Relaxed crystal structures

CdC6O4N2H2 (P21/c), relaxed in r2SCAN+rVV10:
{"group": "P2_1/c", "cell": {"a": 10.48, "b": 7.744, "c": 8.597, "beta": 113.17}, "sites": [["Cd", "4e", 0.1423, 0.1386, 0.4664], ["C", "4e", 0.0857, 0.7405, 0.4016], ["C", "4e", 0.221, 0.7342, 0.8813], ["C", "4e", 0.2592, 0.0559, 0.8642], ["C", "4e", 0.2956, 0.63, 0.3507], ["C", "4e", 0.3692, 0.5414, 0.8377], ["C", "4e", 0.4402, 0.6777, 0.8028], ["O", "4e", 0.0052, 0.6262, 0.317], ["O", "4e", 0.0637, 0.6539, 1.0012], ["O", "4e", 0.2338, 0.097, 0.9903], ["O", "4e", 0.2609, 0.1592, 0.7523], ["N", "4e", 0.262, 0.5708, 0.8802], ["N", "4e", 0.4051, 0.6585, 0.3116], ["H", "4e", 0.3965, 0.0918, 0.329], ["H", "4e", 0.4723, 0.1521, 0.7316]]}

CsCd(NO2)3 (R3), relaxed in r2SCAN+rVV10:
{"group": "R3", "cell": {"a": 7.656, "c": 9.292}, "sites": [["Cs", "3a", 0, 0, 0], ["Cd", "3a", 0, 0, 0.4628], ["N", "9b", 0.177, 0.388, 0.3052], ["O", "9b", 0.0077, 0.2347, 0.2838], ["O", "9b", 0.104, 0.7255, 0.4084]]}

Cd(NO3)(OH)·H2O (Pbca), relaxed in r2SCAN+rVV10:
{"group": "Pbca", "cell": {"a": 6.786, "b": 13.317, "c": 8.894}, "sites": [["Cd", "8c", 0.2198, 0.2247, 0.0149], ["N", "8c", 0.176, 0.0839, 0.2627], ["H", "8c", -0.0205, 0.6068, 0.9429], ["H", "8c", 0.0313, 0.6633, 0.7379], ["H", "8c", 0.0714, 0.5845, 0.6077], ["O", "8c", 0.0116, 0.6737, 0.9084], ["O", "8c", 0.0433, 0.6555, 0.6237], ["O", "8c", 0.1443, 0.0545, 0.1304], ["O", "8c", 0.1388, 0.0315, 0.3726], ["O", "8c", 0.2497, 0.1715, 0.2783]]}

RbCd(NO2)3 (R3), relaxed in r2SCAN+rVV10:
{"group": "R3", "cell": {"a": 7.559, "c": 9.079}, "sites": [["Rb", "3a", 0, 0, 0], ["Cd", "3a", 0, 0, 0.4635], ["N", "9b", 0.1716, 0.389, 0.3075], ["O", "9b", 0.0015, 0.2339, 0.2814], ["O", "9b", 0.1092, 0.7325, 0.4141]]}

KCd(NO2)3 (R3), relaxed in r2SCAN+rVV10:
{"group": "R3", "cell": {"a": 7.517, "c": 8.94}, "sites": [["K", "3a", 0, 0, 0], ["Cd", "3a", 0, 0, 0.4689], ["N", "9b", 0.1671, 0.3895, 0.3137], ["O", "9b", -0.0025, 0.2329, 0.285], ["O", "9b", 0.1143, 0.7377, 0.4227]]}

KCd(OCN)3 (Pnma), relaxed in r2SCAN+rVV10:
{"group": "Pnma", "cell": {"a": 9.977, "b": 3.635, "c": 18.103}, "sites": [["K", "4c", 0.0743, 0.25, 0.1623], ["Cd", "4c", 0.1367, 0.25, 0.5448], ["C", "4c", 0.0812, 0.25, 0.3725], ["C", "4c", 0.1329, 0.25, 0.9718], ["C", "4c", 0.1499, 0.25, 0.7177], ["O", "4c", 0.0337, 0.25, 0.9352], ["O", "4c", 0.0899, 0.25, 0.7749], ["O", "4c", 0.137, 0.25, 0.3149], ["N", "4c", 0.0229, 0.25, 0.431], ["N", "4c", 0.2121, 0.25, 0.6614], ["N", "4c", 0.2318, 0.25, 0.0093]]}

Cd(OCN)2 (P-3m1), relaxed in r2SCAN+rVV10:
{"group": "P-3m1", "cell": {"a": 3.527, "c": 9.493}, "sites": [["Cd", "1a", 0, 0, 0], ["N", "2d", "1/3", "2/3", 0.1262], ["C", "2d", "1/3", "2/3", 0.2553], ["O", "2d", "1/3", "2/3", 0.3779]]}

K2Cd(N3)4 (C2/m), relaxed in r2SCAN+rVV10:
{"group": "C2/m", "cell": {"a": 14.313, "b": 3.78, "c": 8.455, "beta": 93.35}, "sites": [["K", "4i", 0.3459, 0, 0.3322], ["Cd", "2a", 0, 0, 0], ["N", "4i", 0.0057, 0, 0.723], ["N", "4i", 0.0695, 0, 0.3444], ["N", "4i", 0.1427, 0, 0.4122], ["N", "4i", 0.2481, 0, 0.8543], ["N", "4i", 0.3229, 0, 0.9128], ["N", "4i", 0.3995, 0, 0.9767]]}
